Relaxed surfaces of Rb2Co3Ni6Sn5In6 (R-3m)

Miller indices refer to the conventional cell with roughly a = 5.2 Å, c = 56.9 Å. A slab's termination, or an adsorbate's site, needn't be the most stable one. Unless it was free, the lattice is the bulk crystal's, which may come from another functional.

A (02-27) slab (15 Co, 30 In, 30 Ni, 10 Rb and 25 Sn atoms), relaxed in r2SCAN+rVV10 with the first 54 atoms held:
110
Lattice="5.224 0 0 2.612 39.3683 0 0 0 29.4907" pbc="T T F"
In 2.612 29.179 12.308
Sn 2.612 18.254 12.398
Rb 2.612 7.259 12.469
Co 1.306 16.045 12.566
Co 3.918 16.045 12.566
Co 2.612 35.729 12.566
Sn 5.224 35.729 12.566
Sn 5.224 13.836 12.734
Rb 5.224 24.83 12.663
In 5.224 2.91 12.824
In 2.612 22.385 13.548
Sn 2.612 33.318 13.46
In 2.612 11.255 13.581
Ni 5.224 11.421 13.628
Ni 3.918 31.105 13.627
Ni 6.53 31.105 13.627
Ni 5.224 0.378 13.684
In 2.612 0.544 13.731
Ni 3.918 20.062 13.684
Ni 6.53 20.062 13.684
In 5.224 28.782 13.763
Sn 5.224 17.849 13.851
In 5.224 8.888 14.488
Rb 2.612 26.337 14.648
Sn 2.612 37.331 14.578
Sn 2.612 15.438 14.745
Co 5.224 15.438 14.745
Co 3.918 35.122 14.745
Co 6.53 35.122 14.745
Rb 2.612 4.54 14.843
Sn 5.224 32.913 14.913
In 5.224 21.988 15.003
Sn 5.224 13.027 15.64
In 5.224 2.094 15.727
Ni 1.306 10.815 15.806
Ni 3.918 10.815 15.806
In 2.612 30.332 15.76
Ni 5.224 30.499 15.807
In 2.612 8.492 15.943
Ni 5.224 19.455 15.863
In 2.612 19.622 15.91
Ni 3.918 39.139 15.864
Ni 6.53 39.139 15.864
Sn 5.224 36.927 16.03
In 5.224 27.966 16.667
Rb 5.224 6.046 16.827
Sn 5.224 17.041 16.757
Co 1.306 14.832 16.925
Co 3.918 14.832 16.925
Sn 2.612 34.516 16.925
Co 5.224 34.516 16.925
Rb 2.612 23.617 17.022
Sn 2.612 12.623 17.092
In 2.612 1.697 17.182
In 5.224 30.698 8.016
Sn 5.224 34.583 9.081
Rb 5.224 5.329 9.343
In 2.612 30.099 9.314
In 5.224 1.653 9.358
Ni 3.93 32.401 9.403
Ni 6.518 32.401 9.403
Ni 2.612 1.614 9.51
Rb 5.224 27.533 9.79
Sn 5.224 38.569 9.999
In 2.612 10.261 10.203
Sn 2.612 34.247 10.489
Co 4.011 36.352 10.499
Co 6.437 36.352 10.499
In 2.612 3.382 11.295
Sn 2.612 14.254 11.287
In 5.224 31.542 11.445
In 5.224 9.743 11.486
Ni 1.323 12.047 11.535
Ni 3.901 12.047 11.535
In 5.224 20.824 11.515
Ni 2.612 31.75 11.454
Ni 1.312 0.985 11.551
Ni 3.912 0.985 11.551
Sn 2.612 38.159 11.6
Ni 2.612 20.664 11.689
Ni 2.612 10.2 17.815
Ni 3.915 29.894 17.947
Ni 6.533 29.894 17.947
Sn 5.224 32.101 17.855
In 5.224 10.057 17.972
Ni 1.314 18.833 17.953
Ni 3.91 18.833 17.953
In 5.224 21.146 18.017
Ni 5.224 38.508 18.023
In 2.612 38.722 18.036
In 2.612 27.477 18.141
Sn 2.612 16.673 18.419
Co 2.612 14.28 18.978
Sn 5.224 36.014 18.972
Sn 5.224 14.257 19.062
Co 3.856 33.876 19.086
Co 6.592 33.876 19.086
In 2.612 20.603 19.288
Sn 2.612 31.571 19.511
Rb 5.224 3.353 19.705
Ni 2.612 29.149 19.984
Rb 5.224 25.462 20.109
In 5.224 29.126 20.107
Ni 3.908 37.861 20.064
Ni 6.54 37.861 20.064
In 2.612 0.791 20.176
Sn 2.612 35.742 20.627
Co 2.612 33.371 21.203
Sn 5.224 33.356 21.223
In 5.224 0.189 21.46

A (11-23) slab (15 Co, 30 In, 30 Ni, 10 Rb and 25 Sn atoms), relaxed in r2SCAN+rVV10 with the first 42 atoms held:
110
Lattice="9.0483 0 0 -1.508 19.1423 0 0 0 28.8379" pbc="T T F"
Sn 1.508 1.707 12.116
Sn 7.54 1.707 12.116
Ni 0 3.774 12.4
In 4.524 3.945 12.424
Ni 0.754 14.477 12.557
Ni 5.278 14.477 12.556
In 1.508 5.963 12.702
In 7.54 5.955 12.701
Rb 4.524 8.054 12.99
Co 0.754 18.608 13.125
Co 5.278 18.608 13.125
Rb 7.54 10.019 13.261
In 1.508 12.11 13.549
In 4.524 12.118 13.55
Ni 2.262 3.596 13.694
Ni 6.786 3.596 13.695
In 7.54 14.128 13.826
Ni 3.016 14.299 13.85
Sn 1.508 16.366 14.135
Sn 4.524 16.366 14.135
Co 3.016 18.43 14.419
Sn 7.54 18.43 14.419
Sn 3.016 1.351 14.703
Sn 6.032 1.351 14.703
Ni 4.525 3.418 14.988
In 0 3.589 15.011
Ni 0.754 14.121 15.143
Ni 5.278 14.12 15.144
In 3.016 5.599 15.288
In 6.032 5.607 15.289
Rb 0 7.698 15.577
Co 0.754 18.251 15.713
Co 5.278 18.251 15.713
Rb 3.016 9.663 15.848
In 0 11.762 16.137
In 6.032 11.754 16.136
Ni 2.262 3.24 16.282
Ni 6.786 3.24 16.281
In 3.016 13.771 16.414
Ni 7.54 13.942 16.438
Sn 0 16.01 16.722
Sn 6.032 16.009 16.722
Rb 7.554 11.806 6.158
In 1.365 13.262 8.031
In 4.73 13.342 7.95
Co 6.976 0.061 8.305
In 7.544 14.613 8.709
Sn 4.645 16.96 8.679
Ni 2.309 4.26 8.8
Ni 6.775 4.454 8.831
Ni 3.03 15.03 8.871
Sn 1.617 17.084 9.004
Sn 6.062 2.126 9.26
Sn -1.397 19.114 9.306
Sn 3.029 1.966 9.374
Co 3.118 19.092 9.384
Rb -0.246 8.29 9.727
In 0.019 4.3 9.817
Rb 3.282 10.394 9.81
Ni 4.502 4.09 9.889
In 2.919 6.369 10.042
Ni 5.287 14.849 10.023
Ni 0.744 14.882 10.011
In 5.842 6.331 10.185
Co 0.793 18.962 10.512
Co 5.263 18.992 10.549
In 0.065 12.459 10.867
In 6.059 12.477 10.907
Ni 2.277 3.914 11.144
Ni 6.782 3.929 11.138
In 3.014 14.429 11.286
Ni 7.548 14.649 11.308
Sn 6.003 16.753 11.506
Sn -0.021 16.742 11.553
Sn 3.035 18.781 11.87
Co 7.541 18.791 11.866
Sn 3.034 18.075 16.967
Co 7.54 18.067 16.97
Sn 1.474 0.975 17.278
Sn 7.496 0.954 17.337
Ni -0.035 3.062 17.525
In 4.523 3.286 17.553
Ni 0.775 13.801 17.692
Ni 5.278 13.786 17.703
In 1.47 5.204 17.934
In 7.466 5.289 17.976
Co 0.792 17.895 18.325
Co 5.26 17.86 18.291
In 4.457 11.357 18.692
Ni 2.25 2.823 18.813
Ni 6.8 2.865 18.831
In 1.541 11.371 18.759
Ni 3.03 13.615 18.947
Rb 4.198 7.305 19.004
Rb 7.585 9.483 18.963
In 7.569 13.434 19.023
Sn 1.526 15.736 19.459
Sn -1.398 17.745 19.53
Co 3.115 17.76 19.452
Sn 4.559 15.597 19.578
Sn 3.119 0.624 19.832
Ni 4.53 2.668 19.962
Ni 5.288 13.285 20.029
Ni 0.819 13.433 20.023
In -0.005 3.056 20.124
Sn 6.152 0.753 20.169
Co 5.472 17.656 20.538
In 6.105 4.523 20.753
In 2.806 4.296 20.918
Rb 0.018 6.379 21.993
